Relaxed crystal structures

SnP2O7 (R-3), relaxed in r2SCAN+rVV10:
{"group": "R-3", "cell": {"a": 4.966, "c": 19.061}, "sites": [["Sn", "3a", 0, 0, 0], ["P", "6c", 0, 0, 0.4179], ["O", "3b", 0, 0, 0.5], ["O", "18f", 0.2972, 0.3563, 0.0627]]}

K2Sn(BO3)2 (R-3m), relaxed in r2SCAN+rVV10:
{"group": "R-3m", "cell": {"a": 5.195, "c": 17.328}, "sites": [["Sn", "3a", 0, 0, 0], ["K", "6c", 0, 0, 0.2077], ["B", "6c", 0, 0, 0.4015], ["O", "18h", 0.1804, 0.3608, 0.0716]]}

BeSn(PO4)2 (P-4), relaxed in r2SCAN+rVV10:
{"group": "P-4", "cell": {"a": 4.719, "c": 7.377}, "sites": [["Be", "1a", 0, 0, 0], ["Sn", "1d", 0.5, 0.5, 0.5], ["P", "2g", 0, 0.5, 0.2137], ["O", "4h", 0.1435, 0.2636, 0.1129], ["O", "4h", 0.2118, 0.6592, 0.345]]}

Al2SnO(BO3)2 (R-3), relaxed in r2SCAN+rVV10:
{"group": "R-3", "cell": {"a": 4.892, "c": 23.921}, "sites": [["Al", "6c", 0, 0, 0.4299], ["Sn", "3a", 0, 0, 0], ["B", "6c", 0, 0, 0.2655], ["O", "3b", 0, 0, 0.5], ["O", "18f", 0.0305, 0.4167, 0.9342]]}

Na2SnO3 (C2/m), relaxed in r2SCAN+rVV10:
{"group": "C2/m", "cell": {"a": 5.519, "b": 9.543, "c": 5.717, "beta": 109.09}, "sites": [["Sn", "4g", 0, 0.1674, 0], ["Na", "2b", 0, 0.5, 0], ["Na", "2c", 0, 0, 0.5], ["Na", "4h", 0, 0.3428, 0.5], ["O", "4i", 0.2053, 0, 0.2138], ["O", "8j", 0.2566, 0.3164, 0.2136]]}

K2SnSi2O7 (R-3), relaxed in r2SCAN+rVV10:
{"group": "R-3", "cell": {"a": 5.352, "c": 19.395}, "sites": [["Sn", "3a", 0, 0, 0], ["K", "6c", 0, 0, 0.1931], ["Si", "6c", 0, 0, 0.4148], ["O", "3b", 0, 0, 0.5], ["O", "18f", 0.2518, 0.3405, 0.0629]]}
